Relaxed structures: In0.5Ga0.5As/In0.0625Al0.9375As on InP(001)

Each layer is strained to the substrate's lattice, and an alloy is one quasirandom cell.

A superlattice of the two layers (Al22As48Ga12In14), relaxed in r2SCAN:
96
Lattice="8.3226 0 0 0 8.3226 0 0 0 34.0205" pbc="T T T"
Ga 4.174 4.177 0.71
Ga 8.302 4.182 0.667
Ga 4.179 8.302 0.694
In 8.301 8.31 0.722
As 2.069 4.165 2.006
As 2.195 0.004 2.119
As 6.244 4.239 2.084
As 6.123 8.234 2.197
In 2.124 2.124 3.635
In 6.206 2.113 3.636
In 2.113 6.206 3.63
Ga 6.199 6.198 3.588
As 8.201 6.241 5.008
As 0.004 2.073 5.143
As 4.276 6.133 5.13
As 4.166 2.191 5.264
In 8.285 4.2 6.643
In 8.277 8.275 6.649
Ga 4.206 4.204 6.657
In 4.2 8.284 6.654
As 2.186 4.269 8.057
As 6.141 4.165 8.175
As 2.076 8.212 8.169
As 6.241 0.005 8.287
In 2.113 2.113 9.57
Ga 6.204 2.117 9.593
Ga 2.118 6.204 9.561
Ga 6.212 6.213 9.576
As 0.003 6.135 10.876
As 8.217 2.191 10.988
As 4.166 6.244 10.981
As 4.264 2.071 11.093
Ga 4.192 4.195 12.377
Ga 8.281 4.203 12.39
Ga 4.203 8.28 12.419
In 8.288 8.287 12.383
As 2.09 4.167 13.674
As 2.175 0 13.79
As 6.218 4.272 13.8
As 6.155 8.207 13.916
In 2.126 2.124 15.302
In 6.201 2.115 15.308
In 2.118 6.204 15.308
Ga 6.196 6.199 15.341
As 8.231 6.135 16.733
As 0.003 2.185 16.813
As 4.163 2.092 16.948
As 4.246 6.222 16.867
Al 8.305 4.178 18.224
Al 4.18 8.305 18.239
In 8.308 8.301 18.211
Al 4.178 4.174 18.264
As 2.072 4.183 19.596
As 6.251 4.165 19.632
As 2.173 8.305 19.666
As 6.152 8.32 19.703
Al 2.092 2.095 20.971
Al 6.232 2.095 21.007
Al 2.093 6.23 21.005
Al 6.232 6.229 21.015
As 0.009 2.079 22.34
As 4.154 2.091 22.359
As 0.004 6.245 22.354
As 4.16 6.233 22.374
Al 0.004 0.003 23.713
Al 4.159 0.003 23.717
Al 0.004 4.16 23.71
Al 4.159 4.159 23.713
As 2.079 0.001 25.082
As 6.245 0.002 25.078
As 2.092 4.162 25.064
As 6.233 4.16 25.059
Al 2.094 2.092 26.427
Al 6.23 2.092 26.427
Al 2.094 6.232 26.428
Al 6.23 6.232 26.427
As 0.001 2.174 27.74
As 0.002 6.15 27.745
As 4.161 2.073 27.81
As 4.16 6.252 27.815
In 0.004 0.004 29.211
Al 4.159 0.004 29.202
Al 0.003 4.159 29.191
Al 4.159 4.159 29.161
As 2.1 4.153 30.548
As 6.224 4.159 30.534
As 2.183 0.009 30.675
As 6.14 0.004 30.661
Al 6.211 2.117 31.949
Al 2.112 6.208 31.945
Al 6.211 6.208 31.937
Al 2.114 2.116 31.982
As 8.319 6.161 33.227
As 8.306 2.167 33.262
As 4.165 6.222 33.333
As 4.182 2.098 33.369
